Relaxed structures from a DFT study of F on C's site at the Si core of the basal 30° Shockley partial in SiC (P63mc)

They can include metastable forms and reference structures, such as a clean host or a free molecule. Learned potentials proposed many of the starting structures, and made any amorphous part.

The defect in the dipole's cell (C447FSi448, charge +1), relaxed in r2SCAN:
896
Lattice="19.1785 -20.1684 -0.681 18.2296 20.1684 0.7312 0 0 12.3107" pbc="T T T"
Si 11.871 0.264 0.045
C 24.357 -2.826 0.121
Si 20.818 -2.199 0.126
C 15.399 -0.33 0.083
C 17.27 -17.955 0.201
Si 20.835 -17.335 0.201
C 20.898 -5.355 0.233
Si 19.103 -4.73 0.222
Si 24.449 -4.744 0.245
C 19.057 -2.834 0.153
Si 15.494 -2.218 0.189
C 15.553 -15.43 0.291
C 20.886 -15.445 0.253
Si 19.113 -14.81 0.264
C 19.139 -12.914 0.292
C 24.499 -12.935 0.313
Si 15.586 -12.284 0.326
Si 20.923 -12.295 0.291
C 15.593 -10.4 0.324
C 20.93 -10.402 0.299
Si 17.369 -9.771 0.3
Si 22.71 -9.775 0.319
C 17.362 -7.878 0.279
C 22.704 -7.869 0.309
Si 15.582 -7.259 0.295
Si 20.915 -7.249 0.277
C 15.564 -5.374 0.267
C 26.243 -5.418 0.301
Si 13.782 -4.754 0.309
C 13.745 -2.861 0.273
Si 10.251 -2.318 0.337
C 13.806 -12.897 0.365
C 10.257 -10.385 0.427
C 26.284 -10.417 0.379
Si 12.037 -9.769 0.375
C 12.033 -7.888 0.354
Si 10.252 -7.282 0.417
Si 26.261 -7.301 0.355
C 10.249 -5.411 0.421
Si 28.071 -9.792 0.45
C 28.061 -7.879 0.477
Si 8.479 -4.783 0.497
C 8.487 -2.906 0.537
C 31.648 -5.337 0.616
Si 29.867 -4.68 0.567
Si 8.668 0.245 0.593
C 3.218 -2.845 0.673
C 29.846 -2.779 0.703
Si 4.997 -2.223 0.655
Si 31.717 -2.179 0.741
C 5.073 -0.329 0.752
Si 3.325 0.31 0.783
C 31.882 -0.289 0.858
Si 35.423 0.324 0.851
Si 30.162 0.373 0.933
C 3.425 2.2 0.878
Si 7.051 2.782 0.94
C 8.849 2.112 0.99
C 30.208 2.265 1.028
Si 33.742 2.851 0.971
C 7.09 4.679 0.997
Si 5.303 5.33 0.966
Si 7.11 7.846 1.039
Si 28.488 2.995 1.139
Si 10.699 5.291 1.122
Si 32.02 5.384 1.072
C 10.69 7.206 1.124
C 28.493 4.843 1.16
Si 26.711 5.431 1.238
C 26.708 7.305 1.23
Si 12.472 7.849 1.207
Si 28.488 7.913 1.172
C 12.462 9.752 1.219
Si 24.925 10.403 1.228
C 24.927 12.283 1.224
C 25.009 2.253 1.312
C 12.499 4.682 1.258
C 23.186 4.754 1.318
Si 16.078 5.35 1.326
Si 21.405 5.375 1.339
C 16.052 7.246 1.284
C 21.384 7.266 1.308
Si 17.828 7.877 1.305
Si 23.153 7.901 1.283
C 17.816 9.767 1.295
C 23.148 9.779 1.266
Si 14.245 10.391 1.265
Si 19.595 10.401 1.294
C 14.243 12.296 1.289
C 19.599 12.294 1.303
Si 12.463 12.928 1.256
Si 17.824 12.917 1.314
Si 23.156 12.91 1.272
C 17.847 14.806 1.348
C 23.172 14.792 1.304
Si 21.408 15.431 1.342
Si 25.08 0.361 1.446
C 14.344 2.189 1.419
C 19.711 2.216 1.421
Si 12.526 2.784 1.353
Si 17.92 2.838 1.422
Si 23.228 2.869 1.366
C 17.868 4.726 1.356
Si 16.076 15.441 1.352
C 16.127 17.336 1.418
Si 17.92 17.965 1.429
F 26.753 -3.294 1.455
C 23.359 -0.299 1.515
Si 19.81 0.322 1.527
C 18.002 19.86 1.505
C 18.065 -0.321 1.568
Si 14.454 0.298 1.596
C 19.931 -17.96 1.727
Si 18.168 -17.328 1.747
C 16.399 -2.845 1.728
C 21.752 -2.823 1.688
Si 18.153 -2.209 1.68
Si 23.526 -2.178 1.686
C 12.666 -0.352 1.692
C 18.215 -15.439 1.798
Si 16.448 -14.802 1.829
Si 21.791 -14.82 1.8
C 21.816 -12.921 1.828
Si 18.251 -12.29 1.835
Si 23.603 -12.306 1.849
C 18.259 -10.401 1.838
Si 20.037 -9.771 1.835
C 14.695 -7.878 1.843
C 20.031 -7.873 1.818
Si 18.247 -7.253 1.811
C 18.228 -5.364 1.774
C 23.586 -5.337 1.808
Si 16.442 -4.738 1.788
Si 21.782 -4.72 1.766
Si 12.83 -2.234 1.805
C 16.471 -12.91 1.856
Si 12.925 -12.268 1.915
C 12.928 -10.392 1.906
C 23.605 -10.408 1.865
Si 14.702 -9.768 1.865
Si 25.387 -9.786 1.912
C 25.382 -7.875 1.915
Si 12.913 -7.263 1.881
Si 23.594 -7.244 1.854
C 12.895 -5.377 1.864
Si 27.128 -4.933 1.859
Si 11.114 -4.756 1.943
Si 9.364 -9.769 1.975
C 9.361 -7.895 1.961
Si 7.588 -7.273 2.022
Si 28.961 -7.256 2.039
C 7.597 -5.399 2.046
C 11.069 -2.831 1.95
C 28.942 -5.317 2.061
Si 5.837 -4.749 2.108
Si 7.665 -2.26 2.119
Si 32.574 -4.715 2.177
C 5.875 -2.856 2.167
Si 2.347 -2.209 2.223
C 7.827 -0.368 2.197
C 32.624 -2.818 2.258
Si 34.43 -2.196 2.284
C 2.419 -0.315 2.3
Si 0.668 0.318 2.325
Si 6.025 0.284 2.28
Si 29.036 -2.054 2.353
C 34.523 -0.302 2.38
Si 32.769 0.338 2.423
Si 27.665 0.594 2.352
C 6.126 2.171 2.447
Si 4.344 2.815 2.434
C 29.319 -0.202 2.497
C 32.847 2.227 2.507
C 4.394 4.708 2.49
Si 9.782 2.723 2.62
Si 31.099 2.877 2.575
C 9.793 4.641 2.626
C 31.127 4.762 2.618
Si 8.001 5.301 2.56
C 8.008 7.214 2.584
C 27.629 2.401 2.702
Si 29.373 5.43 2.695
C 29.377 7.304 2.703
Si 9.793 7.838 2.654
C 9.786 9.745 2.682
Si 11.568 10.385 2.749
Si 25.859 2.933 2.822
C 25.828 4.801 2.795
Si 13.396 5.327 2.799
Si 24.055 5.404 2.842
C 13.375 7.23 2.761
C 18.721 7.256 2.85
C 24.043 7.286 2.819
Si 15.154 7.866 2.811
Si 20.493 7.886 2.845
Si 25.817 7.91 2.776
C 15.141 9.76 2.809
C 20.484 9.772 2.831
C 25.814 9.782 2.759
Si 16.923 10.395 2.832
Si 22.261 10.405 2.81
C 11.564 12.3 2.779
C 16.926 12.293 2.848
C 22.265 12.292 2.813
Si 15.148 12.918 2.838
Si 20.493 12.916 2.843
C 11.609 2.134 2.895
C 22.364 2.229 2.922
Si 15.241 2.824 2.947
Si 20.58 2.849 2.946
C 15.193 4.713 2.866
C 20.53 4.736 2.89
Si 18.747 5.362 2.888
C 15.169 14.811 2.874
C 20.513 14.802 2.876
Si 18.746 15.437 2.896
C 26.097 -0.224 2.979
Si 22.454 0.336 3.036
C 17.041 2.206 2.97
C 18.793 17.33 2.956
C 15.408 -0.334 3.127
C 20.71 -0.312 3.082
Si 17.152 0.311 3.082
C 19.062 -2.833 3.231
C 24.58 -2.774 3.223
Si 20.826 -2.199 3.202
C 17.271 -17.954 3.278
Si 20.837 -17.335 3.277
C 20.887 -15.445 3.33
Si 19.114 -14.81 3.341
C 15.565 -5.374 3.341
C 20.9 -5.355 3.311
Si 19.106 -4.729 3.3
Si 24.494 -4.684 3.34
C 13.746 -2.866 3.33
Si 15.494 -2.222 3.253
Si 26.477 -2.045 3.335
Si 11.793 0.254 3.293
C 15.554 -15.429 3.368
C 13.807 -12.897 3.443
C 19.14 -12.914 3.369
C 24.498 -12.931 3.391
Si 15.586 -12.284 3.402
Si 20.924 -12.294 3.368
C 15.593 -10.401 3.399
C 20.931 -10.401 3.377
Si 17.369 -9.771 3.376
Si 22.711 -9.772 3.397
C 12.033 -7.889 3.432
C 17.362 -7.879 3.355
C 22.705 -7.867 3.388
Si 15.582 -7.259 3.372
Si 20.916 -7.248 3.354
C 26.281 -5.333 3.437
Si 13.783 -4.756 3.381
C 10.256 -10.384 3.505
C 26.287 -10.416 3.462
Si 12.036 -9.769 3.451
Si 28.071 -9.787 3.532
Si 10.252 -7.283 3.485
Si 26.279 -7.26 3.475
C 10.248 -5.414 3.491
C 28.065 -7.872 3.561
Si 8.475 -4.789 3.586
C 8.475 -2.917 3.648
Si 10.229 -2.316 3.597
C 31.663 -5.348 3.687
Si 29.892 -4.684 3.653
C 3.218 -2.844 3.744
Si 4.999 -2.222 3.724
C 29.99 -2.79 3.787
Si 31.778 -2.176 3.823
C 5.082 -0.328 3.796
Si 3.329 0.31 3.84
Si 8.594 0.26 3.842
Si 35.427 0.324 3.93
C 31.877 -0.282 3.962
Si 30.135 0.393 4.046
C 3.428 2.199 3.953
Si 7.037 2.798 4.025
Si 33.744 2.852 4.05
Si 5.299 5.335 4.044
C 8.813 2.136 4.087
C 30.217 2.269 4.129
C 7.082 4.69 4.076
Si 7.111 7.847 4.118
C 10.219 -0.507 4.159
Si 28.484 2.946 4.233
C 28.489 4.816 4.247
Si 10.701 5.291 4.197
Si 32.021 5.384 4.152
C 10.691 7.206 4.201
C 12.505 4.686 4.329
Si 26.714 5.425 4.317
C 26.71 7.302 4.308
Si 12.473 7.848 4.284
Si 28.488 7.914 4.251
C 12.463 9.751 4.296
C 23.149 9.779 4.344
Si 14.247 10.389 4.343
Si 24.925 10.404 4.305
C 24.927 12.284 4.3
Si 12.47 12.923 4.336
Si 23.157 12.911 4.347
C 25.008 2.264 4.383
Si 12.539 2.794 4.424
Si 23.23 2.87 4.439
C 17.866 4.725 4.434
C 23.185 4.755 4.395
Si 16.077 5.348 4.404
Si 21.406 5.376 4.416
C 16.052 7.245 4.362
C 21.384 7.266 4.386
Si 17.827 7.877 4.382
Si 23.153 7.901 4.36
C 17.816 9.766 4.372
Si 19.595 10.4 4.372
C 14.248 12.292 4.366
C 19.6 12.293 4.381
Si 17.825 12.916 4.392
C 17.849 14.805 4.426
C 23.172 14.793 4.377
Si 16.079 15.44 4.428
Si 21.408 15.432 4.418
Si 25.127 0.374 4.491
C 14.36 2.191 4.491
C 19.708 2.215 4.499
Si 17.917 2.836 4.5
C 16.131 17.335 4.494
Si 17.923 17.964 4.506
C 18.047 -0.32 4.646
C 23.383 -0.291 4.569
Si 19.801 0.321 4.603
C 18.004 19.859 4.584
C 21.772 -2.819 4.744
Si 23.561 -2.174 4.726
C 12.85 -0.367 4.748
Si 14.539 0.297 4.658
C 19.934 -17.961 4.805
Si 18.17 -17.329 4.825
C 18.224 -5.364 4.849
Si 21.792 -4.717 4.837
C 16.388 -2.842 4.804
Si 18.148 -2.208 4.754
C 18.216 -15.439 4.876
Si 16.448 -14.802 4.907
Si 21.789 -14.816 4.878
C 16.47 -12.909 4.934
C 21.816 -12.918 4.906
Si 18.251 -12.29 4.913
Si 23.604 -12.303 4.928
C 18.259 -10.401 4.915
C 23.607 -10.404 4.943
Si 14.707 -9.774 4.943
Si 20.036 -9.771 4.912
C 14.705 -7.891 4.921
C 20.029 -7.873 4.894
Si 18.245 -7.253 4.888
Si 23.596 -7.236 4.927
C 12.928 -5.417 4.941
C 23.592 -5.334 4.876
Si 16.437 -4.737 4.865
Si 12.875 -2.261 4.878
Si 12.926 -12.267 4.992
C 12.929 -10.391 4.984
Si 25.39 -9.778 4.992
C 9.364 -7.887 5.04
C 25.383 -7.863 4.999
Si 12.93 -7.283 4.958
Si 11.154 -4.836 5.017
Si 27.207 -4.671 4.992
C 11.169 -3.007 5.019
C 27.25 -2.745 4.966
Si 9.365 -9.765 5.053
Si 7.587 -7.275 5.102
Si 28.969 -7.236 5.12
C 7.589 -5.404 5.127
C 28.978 -5.328 5.144
Si 5.827 -4.755 5.187
C 5.842 -2.87 5.247
Si 7.602 -2.252 5.201
Si 32.585 -4.72 5.255
C 32.656 -2.826 5.343
Si 2.354 -2.209 5.301
Si 29.07 -2.144 5.3
C 7.615 -0.359 5.297
Si 34.446 -2.198 5.368
C 2.438 -0.315 5.376
Si 0.677 0.317 5.403
Si 5.929 0.3 5.372
C 29.182 -0.254 5.542
C 34.536 -0.303 5.459
Si 32.788 0.339 5.495
C 6.101 2.185 5.528
Si 4.333 2.827 5.514
C 32.854 2.228 5.588
C 4.388 4.716 5.568
Si 8.004 5.302 5.637
Si 9.801 2.736 5.687
Si 31.107 2.881 5.657
C 9.798 4.648 5.703
C 31.131 4.764 5.7
C 8.009 7.214 5.662
Si 9.794 7.839 5.732
C 27.598 2.378 5.779
Si 29.376 5.432 5.766
C 13.374 7.227 5.84
C 29.378 7.305 5.779
C 9.788 9.747 5.76
C 25.815 9.784 5.836
Si 11.57 10.386 5.827
C 10.246 -0.516 5.899
Si 25.844 2.937 5.895
C 15.191 4.712 5.947
C 25.825 4.803 5.875
Si 13.394 5.324 5.88
Si 24.053 5.406 5.919
C 18.722 7.256 5.927
C 24.042 7.288 5.897
Si 15.154 7.864 5.889
Si 20.493 7.887 5.923
Si 25.818 7.911 5.853
C 15.142 9.758 5.887
C 20.485 9.772 5.908
Si 16.924 10.394 5.909
Si 22.261 10.405 5.888
C 11.569 12.296 5.858
C 16.929 12.291 5.925
C 22.266 12.293 5.891
Si 15.151 12.914 5.916
Si 20.493 12.916 5.92
C 25.962 -0.285 6.041
C 11.64 2.153 5.955
C 22.366 2.229 5.997
Si 15.237 2.823 6.027
Si 20.581 2.849 6.021
C 20.531 4.736 5.966
Si 18.747 5.362 5.964
C 15.176 14.806 5.951
C 20.515 14.803 5.953
Si 18.748 15.437 5.974
C 18.796 17.331 6.035
Si 22.463 0.336 6.095
Si 27.604 0.562 6.148
C 17.039 2.206 6.051
C 15.398 -0.33 6.237
C 20.715 -0.312 6.15
Si 11.871 0.264 6.2
Si 17.147 0.312 6.178
C 19.063 -2.833 6.299
C 24.446 -2.803 6.326
Si 15.492 -2.218 6.342
Si 20.83 -2.2 6.264
C 17.273 -17.955 6.358
Si 20.836 -17.335 6.357
C 15.554 -15.43 6.448
C 20.887 -15.444 6.408
Si 19.114 -14.81 6.419
C 19.14 -12.914 6.447
Si 20.924 -12.294 6.446
C 17.361 -7.879 6.433
Si 15.581 -7.259 6.45
Si 20.916 -7.247 6.429
C 15.563 -5.374 6.421
C 20.9 -5.354 6.382
Si 19.107 -4.729 6.373
Si 24.476 -4.701 6.42
C 13.744 -2.861 6.427
Si 26.214 -2.136 6.364
C 13.807 -12.896 6.522
C 24.501 -12.933 6.468
Si 15.586 -12.284 6.482
C 15.592 -10.4 6.479
C 20.931 -10.401 6.454
C 26.288 -10.413 6.538
Si 12.036 -9.769 6.531
Si 17.368 -9.771 6.454
Si 22.711 -9.77 6.473
C 12.033 -7.888 6.51
C 22.704 -7.865 6.461
Si 26.284 -7.225 6.545
C 26.281 -5.308 6.507
Si 13.782 -4.754 6.463
Si 10.251 -2.318 6.492
C 10.257 -10.385 6.583
Si 28.07 -9.778 6.608
C 28.065 -7.862 6.637
Si 10.252 -7.282 6.572
C 10.249 -5.411 6.576
Si 8.478 -4.783 6.652
Si 29.903 -4.702 6.723
C 8.487 -2.906 6.692
Si 8.668 0.245 6.748
C 31.674 -5.352 6.768
C 3.217 -2.845 6.829
C 29.961 -2.804 6.82
Si 4.997 -2.223 6.81
Si 31.772 -2.188 6.882
C 5.073 -0.329 6.908
Si 3.325 0.31 6.939
C 31.889 -0.292 7.015
Si 35.428 0.324 7.009
C 3.425 2.2 7.033
Si 30.155 0.354 7.089
C 8.849 2.112 7.146
Si 7.051 2.782 7.095
Si 33.746 2.851 7.129
Si 5.303 5.331 7.121
C 30.208 2.25 7.193
C 7.09 4.68 7.152
Si 32.022 5.384 7.231
Si 7.112 7.849 7.195
Si 28.486 2.981 7.3
C 28.493 4.834 7.32
Si 10.7 5.291 7.278
C 10.691 7.207 7.28
Si 28.489 7.912 7.328
C 12.5 4.682 7.413
Si 26.713 5.429 7.393
C 16.052 7.246 7.44
C 26.709 7.303 7.386
Si 12.473 7.849 7.363
Si 23.153 7.901 7.438
C 12.464 9.751 7.375
C 23.148 9.779 7.421
Si 14.248 10.388 7.421
Si 19.595 10.4 7.449
Si 24.925 10.403 7.383
C 14.251 12.29 7.445
C 24.927 12.283 7.379
Si 12.473 12.92 7.413
Si 23.156 12.91 7.427
C 25.002 2.258 7.463
Si 12.526 2.784 7.508
Si 23.224 2.871 7.517
C 17.867 4.726 7.511
C 23.184 4.756 7.473
Si 16.078 5.35 7.482
Si 21.404 5.376 7.494
C 21.384 7.266 7.464
Si 17.828 7.877 7.46
C 17.816 9.766 7.45
C 19.601 12.293 7.459
Si 17.825 12.915 7.469
C 17.85 14.805 7.504
C 23.172 14.792 7.459
Si 16.08 15.439 7.508
Si 21.408 15.431 7.498
Si 25.072 0.363 7.574
C 14.344 2.189 7.574
C 19.71 2.216 7.574
Si 17.919 2.838 7.576
C 16.136 17.334 7.579
Si 17.925 17.964 7.587
C 18.062 -0.322 7.719
C 23.345 -0.296 7.665
Si 19.807 0.322 7.675
C 18.006 19.859 7.662
C 21.729 -2.825 7.832
Si 18.15 -2.21 7.826
Si 23.492 -2.18 7.813
C 12.666 -0.352 7.847
Si 14.455 0.298 7.751
C 19.932 -17.96 7.883
Si 18.17 -17.328 7.904
C 18.226 -5.365 7.924
Si 16.441 -4.738 7.94
Si 21.778 -4.722 7.915
C 16.396 -2.846 7.878
C 18.216 -15.439 7.954
Si 16.449 -14.802 7.985
Si 21.792 -14.82 7.955
C 16.471 -12.91 8.012
C 21.817 -12.92 7.983
Si 18.251 -12.29 7.99
Si 23.605 -12.303 8.004
C 18.259 -10.402 7.992
C 23.607 -10.404 8.018
Si 14.702 -9.768 8.021
Si 20.036 -9.771 7.988
C 14.695 -7.878 7.999
C 20.028 -7.874 7.969
Si 12.913 -7.263 8.036
Si 18.245 -7.253 7.964
Si 23.592 -7.241 8.004
C 12.895 -5.377 8.02
C 23.579 -5.341 7.957
C 27.215 -2.728 7.977
Si 12.83 -2.233 7.96
Si 12.925 -12.268 8.07
C 12.927 -10.392 8.061
Si 9.363 -9.769 8.13
Si 25.391 -9.775 8.064
C 9.361 -7.895 8.117
C 25.383 -7.859 8.066
Si 11.114 -4.756 8.098
Si 27.192 -4.666 8.056
C 11.069 -2.83 8.105
Si 7.588 -7.273 8.178
Si 28.965 -7.232 8.196
C 7.597 -5.399 8.202
C 28.972 -5.321 8.221
Si 5.837 -4.749 8.264
Si 32.581 -4.721 8.335
C 5.875 -2.856 8.323
Si 7.665 -2.26 8.274
Si 29.06 -2.154 8.342
C 32.634 -2.824 8.42
Si 2.347 -2.209 8.38
Si 34.435 -2.199 8.445
C 7.827 -0.368 8.352
Si 6.025 0.284 8.436
C 2.42 -0.315 8.456
C 34.524 -0.304 8.537
Si 0.669 0.318 8.482
Si 27.64 0.561 8.505
C 29.274 -0.288 8.631
Si 32.77 0.335 8.577
C 6.126 2.171 8.603
Si 4.344 2.815 8.589
C 4.394 4.708 8.644
C 32.849 2.224 8.664
Si 31.099 2.87 8.732
Si 8.002 5.301 8.714
C 8.009 7.213 8.738
Si 9.782 2.723 8.775
C 9.793 4.641 8.781
C 31.128 4.757 8.775
Si 9.793 7.841 8.808
C 9.786 9.749 8.836
C 27.621 2.376 8.862
C 25.829 4.799 8.95
Si 29.373 5.427 8.851
C 13.376 7.229 8.917
C 29.377 7.302 8.859
Si 25.817 7.909 8.931
C 25.814 9.781 8.914
Si 11.569 10.387 8.904
C 11.567 12.298 8.935
Si 25.855 2.931 8.97
C 15.193 4.713 9.021
C 20.528 4.738 9.045
Si 13.397 5.327 8.954
Si 18.745 5.363 9.043
Si 24.054 5.403 8.996
C 18.721 7.256 9.005
C 24.043 7.286 8.975
Si 15.154 7.865 8.967
Si 20.493 7.887 9.001
C 15.142 9.759 8.966
C 20.484 9.772 8.986
Si 16.924 10.394 8.987
Si 22.26 10.405 8.966
C 16.928 12.292 9.003
C 22.265 12.292 8.969
Si 15.151 12.915 8.994
Si 20.493 12.916 8.998
C 15.174 14.808 9.031
C 20.513 14.802 9.032
C 26.049 -0.24 9.133
C 11.61 2.134 9.05
C 17.042 2.206 9.125
C 22.358 2.234 9.075
Si 15.242 2.823 9.102
Si 20.576 2.851 9.1
Si 18.746 15.436 9.053
C 18.793 17.33 9.116
C 20.698 -0.312 9.234
Si 17.153 0.311 9.236
Si 22.437 0.343 9.18
Si 20.796 -2.199 9.342
C 15.408 -0.334 9.282
C 17.271 -17.955 9.434
Si 20.837 -17.335 9.433
C 19.043 -2.835 9.38
C 24.432 -2.792 9.391
Si 15.495 -2.222 9.407
Si 26.209 -2.108 9.381
Si 11.794 0.253 9.449
C 15.555 -15.43 9.523
C 20.888 -15.445 9.485
Si 19.114 -14.81 9.496
C 19.14 -12.915 9.524
C 24.498 -12.931 9.545
Si 20.923 -12.295 9.523
C 20.928 -10.403 9.531
Si 17.369 -9.771 9.532
Si 22.708 -9.776 9.549
C 17.363 -7.878 9.51
C 22.697 -7.874 9.536
Si 15.583 -7.259 9.527
Si 20.911 -7.251 9.506
C 15.565 -5.374 9.496
C 20.891 -5.359 9.46
Si 13.784 -4.756 9.536
Si 19.099 -4.731 9.452
Si 24.468 -4.704 9.49
C 13.746 -2.866 9.485
C 13.808 -12.897 9.598
Si 15.586 -12.284 9.557
C 15.593 -10.4 9.554
C 26.287 -10.42 9.61
Si 12.036 -9.769 9.606
C 12.033 -7.888 9.587
Si 10.252 -7.283 9.64
Si 26.277 -7.235 9.613
C 10.248 -5.414 9.646
C 26.271 -5.314 9.576
C 10.256 -10.384 9.66
Si 28.068 -9.781 9.684
C 28.061 -7.863 9.713
Si 8.476 -4.789 9.741
C 31.664 -5.349 9.847
Si 29.889 -4.699 9.8
C 8.475 -2.917 9.803
Si 10.23 -2.316 9.753
C 3.219 -2.845 9.901
C 29.923 -2.801 9.902
Si 4.999 -2.222 9.88
Si 31.744 -2.182 9.963
C 5.083 -0.328 9.951
Si 3.329 0.31 9.996
Si 8.594 0.26 9.997
C 31.861 -0.289 10.107
Si 35.426 0.323 10.085
C 3.428 2.199 10.108
Si 30.108 0.362 10.177
C 8.814 2.136 10.242
Si 7.037 2.798 10.18
Si 33.744 2.851 10.204
C 7.082 4.69 10.231
Si 5.299 5.335 10.199
C 10.22 -0.507 10.315
C 30.207 2.248 10.273
Si 32.022 5.384 10.305
Si 7.111 7.845 10.27
Si 28.479 2.938 10.384
C 28.488 4.81 10.401
Si 10.701 5.291 10.352
C 10.691 7.206 10.355
Si 12.473 7.849 10.44
Si 28.488 7.915 10.405
C 24.997 2.277 10.535
C 12.505 4.686 10.485
Si 26.714 5.423 10.472
C 16.052 7.245 10.518
C 21.383 7.267 10.541
C 26.71 7.3 10.464
Si 17.827 7.877 10.538
Si 23.153 7.901 10.516
C 12.463 9.752 10.452
C 17.816 9.766 10.528
C 23.148 9.779 10.499
Si 14.247 10.389 10.498
Si 19.595 10.4 10.528
Si 24.925 10.404 10.46
C 14.248 12.292 10.522
C 19.599 12.293 10.537
C 24.927 12.284 10.456
Si 12.469 12.922 10.489
Si 17.824 12.916 10.548
Si 23.157 12.911 10.503
C 23.172 14.793 10.532
Si 25.091 0.404 10.613
C 14.361 2.19 10.647
Si 12.539 2.794 10.579
Si 23.219 2.877 10.594
C 17.866 4.725 10.589
C 23.182 4.759 10.55
Si 16.077 5.348 10.56
Si 21.403 5.378 10.571
C 17.847 14.806 10.583
Si 16.076 15.44 10.587
Si 21.408 15.432 10.574
C 23.356 -0.285 10.722
C 19.708 2.215 10.655
Si 17.917 2.836 10.656
C 16.125 17.335 10.658
Si 17.92 17.964 10.666
C 18.003 19.859 10.741
C 18.046 -0.32 10.804
Si 14.54 0.297 10.814
Si 19.798 0.321 10.76
C 21.702 -2.828 10.899
Si 18.144 -2.209 10.912
Si 23.437 -2.171 10.853
C 12.851 -0.367 10.903
C 19.934 -17.961 10.96
Si 18.169 -17.329 10.981
C 18.216 -15.439 11.031
Si 21.788 -14.817 11.034
Si 18.244 -7.253 11.044
C 18.223 -5.363 11.006
C 23.567 -5.355 11.022
Si 16.436 -4.737 11.021
Si 21.769 -4.728 10.989
C 16.386 -2.842 10.961
C 27.184 -2.753 11.048
Si 12.876 -2.261 11.034
Si 16.448 -14.802 11.062
C 16.47 -12.909 11.089
C 21.814 -12.92 11.061
Si 12.926 -12.267 11.146
Si 18.251 -12.29 11.068
Si 23.601 -12.308 11.082
C 12.929 -10.391 11.139
C 18.258 -10.401 11.07
C 23.601 -10.412 11.097
Si 14.708 -9.773 11.098
Si 20.036 -9.772 11.067
Si 25.384 -9.794 11.133
C 14.706 -7.89 11.076
C 20.029 -7.874 11.05
C 25.369 -7.892 11.124
Si 12.93 -7.283 11.114
Si 23.585 -7.255 11.074
C 12.929 -5.416 11.097
Si 27.174 -4.704 11.123
Si 9.365 -9.765 11.208
C 9.364 -7.887 11.195
Si 11.155 -4.836 11.172
C 11.17 -3.007 11.175
Si 7.587 -7.275 11.257
Si 28.961 -7.237 11.272
C 7.589 -5.404 11.282
C 28.96 -5.322 11.299
Si 5.827 -4.755 11.342
Si 32.57 -4.718 11.413
C 5.843 -2.87 11.402
Si 7.602 -2.252 11.356
Si 29.013 -2.133 11.434
C 32.608 -2.822 11.501
Si 2.354 -2.209 11.457
Si 34.422 -2.197 11.524
C 7.616 -0.359 11.452
C 2.438 -0.314 11.532
Si 5.929 0.3 11.527
C 34.526 -0.303 11.611
Si 0.676 0.317 11.558
Si 32.777 0.336 11.644
C 29.169 -0.254 11.691
C 6.102 2.185 11.683
C 32.85 2.226 11.739
Si 4.334 2.827 11.669
C 4.387 4.716 11.723
Si 9.801 2.736 11.842
Si 31.103 2.879 11.8
C 31.13 4.763 11.848
Si 8.003 5.302 11.792
C 8.008 7.213 11.816
C 27.593 2.377 11.933
C 9.798 4.648 11.858
Si 29.376 5.434 11.917
C 29.379 7.306 11.932
Si 9.793 7.838 11.885
C 9.787 9.745 11.912
C 25.823 4.803 12.03
Si 13.394 5.324 12.035
C 13.374 7.228 11.996
Si 15.153 7.865 12.045
Si 25.817 7.911 12.008
C 15.141 9.76 12.043
C 25.815 9.784 11.991
Si 11.568 10.387 11.982
Si 22.261 10.406 12.043
C 11.563 12.299 12.012
C 22.266 12.294 12.046
C 10.246 -0.516 12.054
C 11.64 2.152 12.11
Si 25.841 2.938 12.051
C 15.191 4.712 12.102
C 20.53 4.737 12.122
Si 18.746 5.362 12.12
Si 24.051 5.406 12.074
C 18.721 7.256 12.083
C 24.042 7.288 12.052
Si 20.493 7.887 12.079
C 20.485 9.772 12.064
Si 16.923 10.395 12.065
C 16.925 12.293 12.081
Si 15.147 12.918 12.072
Si 20.493 12.917 12.076
C 15.166 14.811 12.11
C 20.515 14.803 12.109
Si 18.747 15.437 12.13
Si 25.963 -2.065 12.158
C 25.938 -0.257 12.178
C 17.039 2.206 12.208
C 22.366 2.231 12.156
Si 15.238 2.822 12.183
Si 20.58 2.85 12.179
C 18.796 17.331 12.191
C 20.714 -0.312 12.312
Si 17.148 0.312 12.336
Si 22.458 0.34 12.259
Si 27.606 0.563 12.297
